Relaxed point defects in In3YO6 (Ia-3)

Each is one defect in a periodic cell, named by the atoms that it adds and removes. Nearby atoms may have rearranged, and its site needn't be the most stable one. Unless it was free, the lattice is the bulk crystal's, which may come from another functional.

O in place of one In atom (In23O49Y8, charge -5), loosely relaxed in r2SCAN:
80
Lattice="0 0 -10.2837 0 10.2837 0 10.2837 0 0" pbc="T T T"
In 7.686 0.354 -10.276
In 2.656 4.85 -10.232
In 7.784 5.476 -10.248
In 0.122 7.67 -10.001
In 5.207 2.531 -9.944
O 3.442 1.422 -9.816
O 3.855 8.445 -9.307
O 8.7 9.087 -9.252
O 6.77 3.974 -9.175
O 9.226 1.578 -9.082
O 1.167 3.564 -9.097
O 1.64 6.354 -9.138
O 6.258 6.688 -9.116
O 6.423 1.186 -8.823
O 1.074 9.148 -8.847
O 3.997 3.978 -8.695
O 9.142 6.253 -8.733
Y 2.681 2.161 -7.84
Y 7.672 7.791 -7.776
In 9.956 0.009 -7.735
Y 7.688 2.518 -7.683
In 5.486 5.128 -7.724
In 0.463 5.158 -7.725
Y 2.702 8.088 -7.525
O 2.918 10.183 -7.348
O 0.954 1.286 -6.709
O 9.134 4.074 -6.722
O 4.021 6.293 -6.745
O 6.397 9.079 -6.594
O 1.153 6.751 -6.361
O 9.227 8.729 -6.397
O 6.29 3.611 -6.307
O 1.631 3.983 -6.307
O 6.805 6.307 -6.285
O 8.639 1.208 -6.198
O 3.86 1.989 -6.099
In 0.077 2.669 -5.466
In 5.273 7.677 -5.447
In 2.669 0.344 -5.287
In 7.781 4.817 -5.177
In 2.685 5.43 -5.209
O 3.448 8.613 -5.176
In 7.675 9.938 -5.164
In 0.015 7.727 -4.866
In 5.148 2.641 -4.724
O 1.327 9.243 -4.108
O 6.723 1.218 -4.041
O 8.776 6.356 -4.045
O 4.27 6.485 -3.968
O 1.146 1.668 -3.9
O 9.243 3.64 -3.935
O 3.535 3.916 -3.907
O 6.289 8.686 -3.848
O 6.405 4.068 -3.577
O 1.288 6.276 -3.644
O 9.003 9.208 -3.585
O 3.982 1.076 -3.515
Y 2.764 7.885 -2.987
In 0.298 0.009 -2.597
In 5.528 0.001 -2.58
Y 7.768 2.579 -2.59
In 10.089 5.167 -2.582
In 4.828 5.102 -2.524
Y 7.758 7.714 -2.53
Y 2.658 2.455 -2.418
O 3.997 9.169 -1.675
O 9.033 1.081 -1.568
O 1.266 4.04 -1.544
O 6.413 6.199 -1.54
O 6.267 1.597 -1.284
O 1.189 8.641 -1.344
O 4.152 3.643 -1.159
O 3.551 6.349 -1.242
O 9.265 6.672 -1.214
O 1.403 1.105 -1.122
O 8.782 3.948 -1.103
O 6.714 9.067 -1.079
In 5.102 7.647 -0.403
In 0.042 2.573 -0.307
In 2.618 9.852 -0.02

O in place of one In atom (In23O49Y8, charge +2, atomic moments summing to 2.6 μB), loosely relaxed in r2SCAN:
80
Lattice="0 0 -10.2837 0 10.2837 0 10.2837 0 0" pbc="T T T"
In 2.54 4.832 -10.278
In 5.131 2.684 -10.024
In 0.009 7.694 -9.983
O 3.552 1.302 -9.441
O 6.683 3.871 -9.191
O 1.539 6.349 -9.177
O 3.936 8.633 -9.192
O 8.715 9.05 -9.213
O 9.071 1.532 -9.114
O 1.074 3.564 -9.06
O 6.227 6.66 -9.093
O 3.92 4.042 -8.741
O 9.07 6.2 -8.744
O 1.159 9.204 -8.737
O 6.316 0.837 -8.481
Y 7.758 7.635 -7.768
O 5.526 0.021 -7.689
In 9.916 0 -7.716
Y 2.577 2.53 -7.693
Y 7.759 2.649 -7.668
In 0.345 5.142 -7.717
In 5.425 5.143 -7.717
Y 2.576 7.755 -7.741
O 6.312 9.441 -6.951
O 1.157 1.082 -6.697
O 9.07 4.082 -6.69
O 3.922 6.245 -6.687
O 1.075 6.72 -6.374
O 6.227 3.628 -6.34
O 1.538 3.937 -6.253
O 9.072 8.749 -6.321
O 8.71 1.233 -6.223
O 3.93 1.666 -6.233
O 6.684 6.412 -6.241
O 3.538 8.976 -5.971
In 0.007 2.591 -5.452
In 5.131 7.594 -5.401
In 2.539 5.452 -5.151
In 2.584 0.441 -5.118
In 7.695 4.824 -5.13
In 7.834 10.031 -5.028
In 5.131 2.594 -4.796
In 10.275 7.694 -4.849
O 8.726 6.335 -4.081
O 6.314 8.756 -4.105
O 1.599 9.077 -4.14
O 6.711 1.208 -3.981
O 3.562 3.956 -4.042
O 1.087 1.56 -3.914
O 9.182 3.581 -3.929
O 4.047 6.665 -3.911
O 6.333 4.051 -3.582
O 1.185 6.233 -3.611
O 3.956 1.125 -3.518
O 9.154 9.171 -3.547
In 0.383 0.002 -2.572
In 5.474 0.001 -2.575
Y 2.561 2.601 -2.559
In 4.797 5.141 -2.571
In 9.961 5.141 -2.575
Y 2.564 7.683 -2.586
Y 7.715 7.673 -2.61
Y 7.712 2.609 -2.537
O 9.146 1.111 -1.604
O 6.334 6.233 -1.568
O 3.957 9.162 -1.631
O 1.185 4.053 -1.537
O 4.044 3.614 -1.232
O 9.184 6.702 -1.22
O 1.088 8.723 -1.238
O 6.711 9.074 -1.17
O 8.725 3.948 -1.07
O 3.563 6.331 -1.101
O 1.59 1.204 -1.019
O 6.312 1.525 -1.041
In 5.132 7.695 -0.351
In 10.273 2.586 -0.303
In 7.832 0.25 -0.121
In 7.694 5.458 -0.02
In 2.586 9.853 -0.032

O in place of one In atom (In23O49Y8, charge -2, atomic moments summing to 0.9 μB), loosely relaxed in r2SCAN:
80
Lattice="0 0 -10.2837 0 10.2837 0 10.2837 0 0" pbc="T T T"
In 7.692 0.352 -10.256
In 2.616 4.826 -10.244
In 7.786 5.49 -10.248
In 5.385 2.732 -10.009
In 0.01 7.665 -9.902
O 3.43 1.659 -9.726
O 3.82 8.375 -9.301
O 8.731 9.098 -9.207
O 1.14 3.572 -9.056
O 6.845 4.007 -9.107
O 1.568 6.306 -9.139
O 6.284 6.702 -9.092
O 9.228 1.559 -9.027
O 6.352 1.242 -8.873
O 3.303 0.678 -8.732
O 4.06 4.072 -8.722
O 9.104 6.258 -8.681
O 1.158 9.136 -8.724
In 9.992 0.001 -7.696
Y 2.675 2.595 -7.651
In 0.344 5.131 -7.696
In 5.545 5.176 -7.673
Y 7.672 7.802 -7.707
Y 7.659 2.46 -7.631
Y 2.634 7.775 -7.63
O 1.207 1.11 -6.686
O 9.106 4.008 -6.7
O 3.977 6.207 -6.699
O 6.432 9.137 -6.577
O 9.273 8.713 -6.36
O 6.259 3.592 -6.297
O 1.11 6.656 -6.318
O 8.762 1.176 -6.178
O 1.586 3.942 -6.232
O 6.751 6.335 -6.227
O 3.891 1.765 -6.12
O 3.426 8.89 -5.935
In 0.053 2.559 -5.475
In 5.174 7.793 -5.483
In 7.763 4.815 -5.156
In 2.635 0.349 -5.136
In 2.623 5.451 -5.148
In 7.713 9.918 -5.131
In 0.024 7.706 -4.822
In 5.16 2.582 -4.743
O 6.738 1.195 -4.05
O 3.57 3.939 -3.959
O 8.76 6.338 -4.024
O 4.126 6.651 -3.969
O 1.49 9.125 -4.004
O 1.122 1.588 -3.891
O 9.255 3.601 -3.947
O 6.238 8.694 -3.85
O 6.393 4.047 -3.567
O 1.232 6.207 -3.584
O 9.063 9.185 -3.568
O 3.978 1.082 -3.483
Y 2.635 7.708 -2.69
Y 7.794 2.55 -2.61
In 4.833 5.13 -2.582
In 10.007 5.123 -2.55
In 0.331 10.263 -2.568
In 5.518 10.278 -2.555
Y 2.621 2.507 -2.487
Y 7.73 7.702 -2.549
O 3.964 9.152 -1.641
O 9.116 1.079 -1.525
O 1.23 3.998 -1.515
O 6.371 6.2 -1.543
O 6.293 1.599 -1.289
O 1.064 8.585 -1.252
O 4.124 3.602 -1.177
O 3.558 6.296 -1.184
O 9.215 6.666 -1.18
O 8.754 3.921 -1.081
O 6.715 9.077 -1.067
O 1.561 1.068 -1.044
In 5.154 7.644 -0.366
In 0.03 2.542 -0.271
In 2.527 9.659 -0.085

O in place of one In atom (In23O49Y8, charge -4, atomic moments summing to 0.8 μB), loosely relaxed in r2SCAN:
80
Lattice="0 0 -10.2837 0 10.2837 0 10.2837 0 0" pbc="T T T"
In 7.691 0.354 -10.28
In 7.783 5.477 -10.257
In 2.651 4.864 -10.246
In 0.119 7.689 -9.981
In 5.203 2.536 -9.945
O 3.424 1.453 -9.763
O 3.89 8.482 -9.255
O 8.732 9.086 -9.256
O 6.772 3.969 -9.178
O 9.229 1.585 -9.074
O 1.149 3.594 -9.103
O 1.647 6.372 -9.124
O 6.26 6.684 -9.12
O 6.423 1.169 -8.826
O 1.116 9.17 -8.781
O 3.997 4.014 -8.702
O 9.142 6.259 -8.732
Y 2.68 2.296 -7.829
Y 7.66 7.799 -7.779
In 9.928 0.005 -7.736
Y 7.67 2.507 -7.683
In 0.434 5.15 -7.725
In 5.5 5.134 -7.725
Y 2.685 7.961 -7.557
O 2.876 10.229 -7.431
O 1.041 1.183 -6.709
O 9.134 4.054 -6.718
O 4.011 6.268 -6.744
O 6.394 9.1 -6.599
O 9.22 8.72 -6.387
O 6.281 3.609 -6.312
O 1.634 3.941 -6.311
O 6.801 6.312 -6.285
O 1.134 6.711 -6.347
O 8.692 1.209 -6.193
O 3.916 1.857 -6.145
In 0.076 2.622 -5.485
In 5.262 7.684 -5.459
O 3.411 8.643 -5.326
In 2.644 0.368 -5.212
In 7.777 4.815 -5.174
In 2.668 5.421 -5.201
In 7.68 9.938 -5.16
In 5.145 2.624 -4.75
In 0.008 7.724 -4.85
O 1.344 9.227 -4.082
O 6.728 1.219 -4.048
O 8.773 6.348 -4.043
O 4.241 6.513 -3.976
O 1.159 1.65 -3.917
O 9.258 3.623 -3.945
O 3.543 3.904 -3.939
O 6.272 8.686 -3.853
O 6.402 4.069 -3.586
O 1.285 6.274 -3.637
O 9.009 9.202 -3.58
O 3.982 1.08 -3.509
Y 2.757 7.878 -2.962
In 0.297 0 -2.578
In 5.532 0.002 -2.572
Y 7.764 2.589 -2.595
In 10.075 5.167 -2.581
In 4.834 5.116 -2.544
Y 7.75 7.705 -2.53
Y 2.658 2.475 -2.413
O 3.993 9.18 -1.654
O 9.04 1.09 -1.566
O 1.263 4.049 -1.546
O 6.403 6.201 -1.542
O 6.266 1.601 -1.281
O 1.194 8.652 -1.303
O 4.153 3.658 -1.17
O 3.547 6.365 -1.238
O 9.269 6.684 -1.207
O 1.417 1.114 -1.125
O 8.785 3.952 -1.107
O 6.717 9.066 -1.077
In 5.101 7.661 -0.384
In 0.04 2.574 -0.312
In 2.627 9.875 -0.009

Y in place of one O atom (In24O47Y9, charge +1), loosely relaxed in r2SCAN:
80
Lattice="0 0 -10.2837 0 10.2837 0 10.2837 0 0" pbc="T T T"
In 5.189 2.626 -10.164
In 0.008 7.736 -9.983
O 0.881 3.759 -9.198
O 6.601 3.975 -9.213
O 3.911 8.482 -9.201
O 9.343 1.532 -9.103
O 1.577 6.422 -9.143
O 6.274 6.786 -9.088
O 8.721 9.054 -9.136
O 3.719 1.091 -8.927
O 9.094 6.175 -8.767
O 1.199 9.267 -8.737
O 6.419 1.186 -8.543
O 3.88 3.777 -8.497
Y 1.999 2.383 -8.084
In 5.086 9.723 -8.071
Y 8.037 2.766 -7.853
In 5.435 5.302 -7.78
In 0.363 5.228 -7.68
In 9.914 10.231 -7.658
Y 7.846 7.595 -7.629
Y 2.474 7.816 -7.602
Y 4.945 2.273 -7.325
O 3.898 6.285 -6.735
O 6.476 9.104 -6.686
O 1.194 1.033 -6.621
O 9.146 4.153 -6.617
O 6.347 3.574 -6.486
O 1.611 3.839 -6.382
O 8.718 1.274 -6.274
O 1.083 6.683 -6.296
O 9.234 8.726 -6.297
O 3.74 9.243 -6.336
O 6.661 6.299 -6.223
In 5.161 7.723 -5.455
In 0.026 2.583 -5.414
In 2.561 5.421 -5.177
In 2.673 0.41 -5.099
In 7.677 4.797 -5.109
In 7.737 9.997 -5.13
In 0.013 7.723 -4.764
In 4.971 2.483 -4.534
O 8.699 6.349 -4.063
O 1.62 9.119 -4.116
O 6.691 1.14 -3.959
O 4.037 6.716 -3.989
O 1.084 1.575 -3.874
O 9.181 3.588 -3.925
O 3.453 4.01 -3.892
O 6.247 8.715 -3.937
O 6.268 3.994 -3.6
O 1.194 6.251 -3.599
O 9.102 9.2 -3.583
O 3.871 1.044 -3.272
Y 7.724 2.549 -2.612
In 4.774 5.183 -2.605
In 9.926 5.187 -2.602
Y 2.576 7.734 -2.631
Y 7.726 7.726 -2.588
In 0.348 10.276 -2.59
Y 2.488 2.593 -2.478
In 5.504 10.209 -2.517
O 9.113 1.09 -1.582
O 1.132 4.102 -1.568
O 6.339 6.214 -1.598
O 3.962 9.142 -1.531
O 6.318 1.496 -1.152
O 3.549 6.338 -1.151
O 9.198 6.72 -1.213
O 1.095 8.763 -1.239
O 3.976 3.665 -1.139
O 8.639 3.949 -1.113
O 6.727 9.057 -1.053
O 1.614 1.299 -0.859
In 10.203 2.622 -0.456
In 5.145 7.632 -0.421
In 7.806 0.288 -0.001
In 2.481 4.913 -0.029
In 7.707 5.51 -0.038
In 2.579 9.905 -0.021

Y in place of one O atom (In24O47Y9, charge +3), loosely relaxed in r2SCAN:
80
Lattice="0 0 -10.2837 0 10.2837 0 10.2837 0 0" pbc="T T T"
In 5.196 2.635 -10.247
In 0.004 7.725 -9.979
O 0.88 3.741 -9.191
O 1.573 6.411 -9.154
O 3.968 8.557 -9.168
O 9.337 1.52 -9.1
O 6.557 3.935 -9.144
O 6.279 6.773 -9.105
O 8.726 9.051 -9.141
O 3.715 1.142 -8.932
O 9.088 6.173 -8.761
O 1.202 9.257 -8.733
O 6.402 1.143 -8.554
O 3.836 3.895 -8.563
Y 2.007 2.412 -8.037
In 5.006 9.823 -7.951
Y 8.057 2.735 -7.834
In 5.433 5.363 -7.776
In 0.355 5.226 -7.677
In 9.921 10.22 -7.657
Y 7.839 7.606 -7.635
Y 2.475 7.795 -7.622
Y 4.983 2.419 -7.465
O 3.907 6.304 -6.722
O 6.442 9.089 -6.7
O 1.194 1.025 -6.618
O 9.142 4.14 -6.618
O 6.333 3.556 -6.383
O 1.601 3.848 -6.359
O 8.729 1.257 -6.272
O 1.084 6.684 -6.297
O 9.224 8.723 -6.294
O 3.698 9.222 -6.3
O 6.666 6.298 -6.223
In 0.021 2.58 -5.404
In 5.156 7.714 -5.436
In 2.557 5.426 -5.165
In 2.62 0.361 -5.089
In 7.694 4.809 -5.094
In 7.735 9.983 -5.135
In 0.006 7.712 -4.758
In 5.054 2.513 -4.598
O 1.596 9.09 -4.087
O 6.694 1.143 -3.987
O 3.512 3.987 -3.955
O 8.703 6.348 -4.048
O 4.03 6.71 -3.975
O 1.07 1.552 -3.881
O 9.197 3.596 -3.918
O 6.252 8.712 -3.941
O 6.299 4 -3.57
O 1.195 6.233 -3.591
O 9.096 9.199 -3.577
O 3.893 1.047 -3.417
Y 7.75 2.535 -2.619
In 4.786 5.186 -2.61
In 9.93 5.179 -2.584
Y 2.567 7.715 -2.605
Y 7.728 7.727 -2.572
In 5.489 10.211 -2.552
In 0.348 10.261 -2.575
Y 2.499 2.591 -2.539
O 9.118 1.075 -1.561
O 1.145 4.079 -1.573
O 6.335 6.215 -1.579
O 3.95 9.167 -1.533
O 6.325 1.483 -1.175
O 3.965 3.659 -1.181
O 9.195 6.704 -1.2
O 1.094 8.752 -1.215
O 8.632 3.924 -1.077
O 3.56 6.335 -1.117
O 6.715 9.065 -1.05
O 1.63 1.277 -0.918
In 10.226 2.599 -0.454
In 5.144 7.657 -0.413
In 7.803 0.278 -0.001
In 2.482 4.893 -0.027
In 7.704 5.495 -0.029
In 2.575 9.914 -0.014

Y in place of one O atom (In24O47Y9, charge +5), loosely relaxed in r2SCAN:
80
Lattice="0 0 -10.2837 0 10.2837 0 10.2837 0 0" pbc="T T T"
In 7.72 5.512 -10.255
In 2.594 10.068 -10.234
In 5.101 2.648 -10.009
In 0.002 7.764 -9.926
O 1.578 6.434 -9.161
O 3.605 1.321 -9.067
O 6.631 3.997 -9.057
O 6.338 6.859 -9.084
O 9.187 1.646 -9.045
O 1.12 3.643 -9.025
O 4.239 8.786 -9.042
In 6.47 8.989 -8.996
O 8.633 9.084 -9.038
O 6.45 0.871 -8.79
O 3.915 4.22 -8.848
O 9.125 6.225 -8.728
O 1.197 9.299 -8.702
In 5.361 5.333 -7.854
In 9.998 0.107 -7.662
Y 7.626 2.526 -7.698
Y 2.631 2.827 -7.681
In 0.346 5.168 -7.698
Y 2.532 7.817 -7.677
Y 4.749 0.32 -7.408
Y 8.107 7.384 -7.236
O 6.418 9.012 -6.81
O 1.37 1.212 -6.687
O 5.076 2.411 -6.719
O 8.927 4.087 -6.693
O 3.907 6.341 -6.7
O 1.014 6.792 -6.34
O 8.753 1.274 -6.205
O 1.484 4.036 -6.194
O 6.599 6.087 -6.237
O 9.283 8.873 -6.213
O 3.567 9.249 -6.138
In 10.277 2.647 -5.436
In 5.123 7.718 -5.439
In 2.519 5.562 -5.118
In 2.352 0.303 -5.028
In 7.851 4.882 -5.029
In 7.786 10.027 -5.047
In 5.099 2.616 -4.672
In 0.02 7.779 -4.697
O 3.542 3.982 -4.089
O 8.679 6.507 -4.072
O 6.685 1.256 -4.022
O 6.236 8.799 -3.961
O 1.009 1.584 -3.903
O 9.241 3.7 -3.885
O 4.017 6.754 -3.932
O 1.484 9.103 -3.947
O 6.337 4.096 -3.765
O 3.887 1.115 -3.74
O 1.168 6.275 -3.554
O 9.048 9.271 -3.451
In 5.433 0.061 -2.58
Y 2.506 2.635 -2.577
Y 7.716 2.682 -2.578
In 4.776 5.154 -2.646
In 0.331 0.044 -2.475
In 9.956 5.231 -2.487
Y 2.51 7.761 -2.547
Y 7.683 7.781 -2.512
O 9.161 1.28 -1.595
O 6.287 6.222 -1.558
O 1.175 4.098 -1.522
O 3.942 9.242 -1.542
O 4.063 3.596 -1.287
O 6.251 1.615 -1.208
O 3.487 6.306 -1.181
O 9.159 6.768 -1.167
O 1.105 8.8 -1.122
O 1.59 1.276 -1.046
O 8.69 3.994 -1.039
O 6.702 9.121 -0.906
In 4.953 7.576 -0.506
In 0.04 2.675 -0.284
In 7.91 0.545 -0.142
In 2.499 4.88 -0.026

Y in place of one O atom (In24O47Y9, charge +2, atomic moments summing to 0.7 μB), loosely relaxed in r2SCAN:
80
Lattice="0 0 -10.2837 0 10.2837 0 10.2837 0 0" pbc="T T T"
In 5.192 2.637 -10.177
In 0.006 7.737 -9.982
O 0.884 3.764 -9.207
O 6.599 3.968 -9.192
O 1.582 6.423 -9.151
O 3.935 8.506 -9.19
O 9.341 1.535 -9.099
O 6.272 6.781 -9.09
O 8.72 9.057 -9.135
O 3.717 1.096 -8.926
O 9.098 6.179 -8.768
O 1.197 9.26 -8.735
O 6.406 1.163 -8.542
O 3.879 3.799 -8.514
Y 1.996 2.389 -8.089
In 5.06 9.752 -8.036
Y 8.036 2.751 -7.841
In 5.438 5.311 -7.775
In 0.363 5.227 -7.682
In 9.916 10.227 -7.656
Y 7.846 7.593 -7.63
Y 2.475 7.808 -7.607
Y 4.944 2.305 -7.352
O 3.904 6.289 -6.734
O 6.464 9.097 -6.698
O 1.197 1.035 -6.625
O 9.144 4.148 -6.623
O 6.334 3.561 -6.45
O 1.612 3.839 -6.383
O 8.724 1.265 -6.27
O 1.084 6.681 -6.297
O 9.228 8.725 -6.295
O 3.73 9.242 -6.328
O 6.663 6.294 -6.222
In 5.16 7.717 -5.45
In 0.029 2.583 -5.413
In 2.559 5.42 -5.175
In 2.655 0.395 -5.094
In 7.685 4.799 -5.104
In 7.735 9.991 -5.132
In 0.009 7.718 -4.763
In 5 2.497 -4.541
O 8.698 6.348 -4.058
O 1.61 9.11 -4.113
O 6.69 1.141 -3.966
O 4.034 6.713 -3.988
O 1.081 1.567 -3.875
O 9.185 3.589 -3.927
O 3.472 4.002 -3.909
O 6.249 8.715 -3.942
O 6.279 3.999 -3.588
O 1.193 6.248 -3.597
O 9.098 9.2 -3.581
O 3.878 1.04 -3.318
Y 7.732 2.546 -2.613
In 4.776 5.186 -2.605
In 9.925 5.186 -2.599
Y 2.574 7.733 -2.628
Y 7.726 7.727 -2.582
In 0.345 10.271 -2.59
Y 2.494 2.588 -2.492
In 5.501 10.209 -2.524
O 9.116 1.085 -1.575
O 1.134 4.094 -1.579
O 6.336 6.214 -1.59
O 3.959 9.149 -1.528
O 6.319 1.498 -1.151
O 9.196 6.719 -1.208
O 1.095 8.766 -1.233
O 3.97 3.665 -1.144
O 8.639 3.946 -1.107
O 3.551 6.339 -1.145
O 6.723 9.063 -1.047
O 1.623 1.303 -0.86
In 10.208 2.619 -0.458
In 5.145 7.636 -0.419
In 7.808 0.288 -0.001
In 2.469 4.914 -0.045
In 7.708 5.507 -0.034
In 2.577 9.907 -0.019

Y in place of one O atom (In24O47Y9, charge +4, atomic moments summing to 0.7 μB), loosely relaxed in r2SCAN:
80
Lattice="0 0 -10.2837 0 10.2837 0 10.2837 0 0" pbc="T T T"
In 7.795 0.283 -10.28
In 5.192 2.65 -10.217
In 10.279 7.73 -9.975
O 0.88 3.772 -9.221
O 1.578 6.42 -9.159
O 3.95 8.55 -9.197
O 9.349 1.541 -9.076
O 6.544 3.943 -9.084
O 6.268 6.786 -9.104
O 8.708 9.059 -9.134
O 3.697 1.123 -8.917
O 9.091 6.18 -8.759
O 1.191 9.266 -8.736
O 3.837 3.855 -8.557
O 6.369 1.165 -8.543
Y 1.96 2.384 -8.1
In 5.026 9.794 -8.002
Y 8.027 2.709 -7.804
In 5.406 5.367 -7.797
In 0.355 5.223 -7.684
In 9.913 10.212 -7.653
Y 7.833 7.595 -7.631
Y 2.465 7.805 -7.631
Y 4.914 2.376 -7.418
O 3.904 6.321 -6.729
O 6.436 9.088 -6.706
O 1.211 1.02 -6.615
O 9.134 4.132 -6.621
O 1.622 3.819 -6.379
O 8.743 1.244 -6.259
O 6.273 3.449 -6.266
O 1.087 6.673 -6.304
O 9.221 8.712 -6.293
O 3.702 9.275 -6.323
O 6.653 6.253 -6.236
In 0.031 2.579 -5.404
In 5.158 7.715 -5.441
In 2.559 5.422 -5.18
In 2.546 0.299 -5.086
In 7.721 4.817 -5.087
In 7.747 9.973 -5.134
In 10.281 7.69 -4.764
In 5.189 2.607 -4.488
O 1.571 9.052 -4.077
O 6.72 1.166 -3.986
O 3.572 3.966 -4.006
O 8.705 6.356 -4.043
O 4.031 6.707 -3.98
O 6.254 8.726 -3.953
O 1.071 1.527 -3.877
O 9.214 3.595 -3.914
O 3.931 1.084 -3.596
O 1.207 6.209 -3.603
O 9.09 9.2 -3.575
O 6.368 4.063 -3.495
Y 7.793 2.538 -2.584
Y 2.509 2.588 -2.561
In 4.793 5.212 -2.593
In 9.934 5.185 -2.579
Y 2.556 7.7 -2.6
Y 7.728 7.734 -2.566
In 0.335 10.246 -2.563
In 5.485 10.225 -2.576
O 1.157 4.067 -1.603
O 6.338 6.233 -1.561
O 3.935 9.203 -1.575
O 9.125 1.068 -1.535
O 6.304 1.503 -1.179
O 3.97 3.657 -1.192
O 9.197 6.707 -1.202
O 1.092 8.752 -1.212
O 8.637 3.931 -1.053
O 3.565 6.341 -1.117
O 6.702 9.087 -1.058
O 1.65 1.292 -0.924
In 10.232 2.604 -0.454
In 5.147 7.674 -0.426
In 2.467 4.903 -0.05
In 7.706 5.506 -0.015
In 2.567 9.912 -0.023

In in place of one O atom (In25O47Y8, charge +3), loosely relaxed in r2SCAN:
80
Lattice="0 0 -10.2837 0 10.2837 0 10.2837 0 0" pbc="T T T"
In 7.751 0.308 -10.282
In 5.149 2.592 -10.034
In 10.266 7.719 -9.959
O 0.954 3.704 -9.194
O 6.645 3.986 -9.172
O 1.578 6.367 -9.169
O 3.952 8.563 -9.175
O 8.682 9.077 -9.153
O 3.624 1.092 -9.115
O 9.264 1.543 -9.087
O 6.241 6.754 -9.08
O 9.097 6.21 -8.743
O 1.167 9.218 -8.727
O 6.275 1.231 -8.538
O 3.963 3.76 -8.477
Y 2.105 2.396 -8.012
In 4.912 9.902 -7.948
Y 7.918 2.701 -7.793
In 0.342 5.195 -7.688
In 5.454 5.252 -7.745
Y 7.776 7.631 -7.661
Y 2.484 7.744 -7.653
In 9.899 10.223 -7.672
In 4.804 2.234 -7.083
O 3.921 6.274 -6.721
O 6.378 9.118 -6.722
O 1.202 1.009 -6.627
O 9.12 4.11 -6.639
O 8.722 1.233 -6.258
O 6.265 3.548 -6.325
O 1.597 3.841 -6.333
O 1.078 6.669 -6.308
O 9.191 8.715 -6.304
O 3.631 9.207 -6.29
O 6.676 6.293 -6.211
In 0.006 2.572 -5.415
In 5.145 7.707 -5.448
In 2.567 5.416 -5.171
In 2.511 0.275 -5.091
In 7.744 4.839 -5.096
In 7.715 9.977 -5.142
In 10.268 7.693 -4.78
In 5.209 2.643 -4.479
O 1.543 9.045 -4.051
O 6.715 1.199 -3.978
O 3.589 3.958 -3.978
O 8.718 6.361 -4.025
O 4.032 6.697 -3.965
O 6.238 8.744 -3.956
O 1.077 1.529 -3.9
O 9.193 3.587 -3.918
O 3.933 1.09 -3.657
O 1.204 6.197 -3.604
O 9.072 9.21 -3.582
O 6.378 4.098 -3.5
In 9.941 5.172 -2.569
Y 2.549 7.684 -2.592
Y 7.715 7.743 -2.565
In 5.468 10.247 -2.567
In 0.315 10.252 -2.557
Y 2.527 2.563 -2.549
Y 7.768 2.563 -2.538
In 4.788 5.2 -2.55
O 1.175 4.046 -1.601
O 6.334 6.251 -1.558
O 3.924 9.191 -1.59
O 9.09 1.071 -1.542
O 6.254 1.531 -1.157
O 9.184 6.713 -1.198
O 1.076 8.719 -1.209
O 3.989 3.619 -1.138
O 8.697 3.953 -1.072
O 3.563 6.336 -1.099
O 6.684 9.095 -1.062
O 1.573 1.224 -1.02
In 10.238 2.581 -0.424
In 5.145 7.677 -0.389
In 2.488 4.862 -0.051
In 7.705 5.503 -0.011
In 2.54 9.896 -0.036

In in place of one O atom (In25O47Y8, charge +5), loosely relaxed in r2SCAN:
80
Lattice="0 0 -10.2837 0 10.2837 0 10.2837 0 0" pbc="T T T"
In 7.716 5.501 -10.244
In 2.588 10.042 -10.226
In 5.103 2.623 -9.977
In 10.278 7.756 -9.922
O 1.582 6.431 -9.152
O 6.341 6.874 -9.079
O 4.2 8.742 -9.071
O 3.608 1.263 -9.026
O 9.148 1.641 -9.034
O 1.134 3.616 -9.004
O 6.623 4.004 -9.028
In 6.397 9.018 -8.985
O 8.584 9.082 -9.028
O 6.382 0.898 -8.778
O 3.909 4.195 -8.809
O 9.132 6.212 -8.722
O 1.154 9.292 -8.703
In 5.344 5.365 -7.861
Y 7.602 2.514 -7.673
In 0.353 5.153 -7.688
Y 2.516 7.836 -7.681
In 9.965 0.102 -7.649
Y 2.647 2.767 -7.639
In 4.741 0.325 -7.421
Y 8.083 7.394 -7.275
O 6.372 9.065 -6.8
O 1.31 1.208 -6.666
O 5.016 2.322 -6.696
O 8.919 4.078 -6.684
O 3.898 6.378 -6.697
O 1.017 6.793 -6.335
O 8.728 1.269 -6.188
O 1.488 4.026 -6.185
O 6.593 6.105 -6.238
O 9.25 8.858 -6.212
O 3.608 9.352 -6.195
In 10.262 2.644 -5.425
In 5.118 7.749 -5.444
In 2.516 5.559 -5.116
In 2.357 0.33 -5.03
In 7.843 4.891 -5.026
In 7.759 10.021 -5.044
In 5.09 2.576 -4.654
In 0.007 7.774 -4.7
O 3.539 3.973 -4.081
O 6.68 1.245 -3.994
O 8.676 6.499 -4.049
O 1.499 9.096 -3.975
O 1.006 1.588 -3.888
O 9.231 3.699 -3.875
O 4.014 6.759 -3.941
O 6.229 8.79 -3.946
O 6.328 4.08 -3.776
O 3.872 1.107 -3.7
O 1.16 6.266 -3.553
O 9.048 9.266 -3.452
In 5.425 0.052 -2.563
Y 2.501 2.634 -2.555
Y 7.715 2.677 -2.566
In 4.772 5.139 -2.647
In 0.332 0.039 -2.478
In 9.954 5.223 -2.476
Y 2.5 7.75 -2.548
Y 7.682 7.78 -2.503
O 9.162 1.269 -1.582
O 6.286 6.205 -1.557
O 1.17 4.094 -1.5
O 3.931 9.224 -1.548
O 4.066 3.579 -1.259
O 6.253 1.606 -1.194
O 3.479 6.283 -1.189
O 9.152 6.76 -1.155
O 1.094 8.791 -1.127
O 1.593 1.267 -1.026
O 8.688 3.984 -1.023
O 6.682 9.114 -0.898
In 4.949 7.558 -0.52
In 0.036 2.665 -0.262
In 7.9 0.527 -0.137
In 2.504 4.864 -0.001
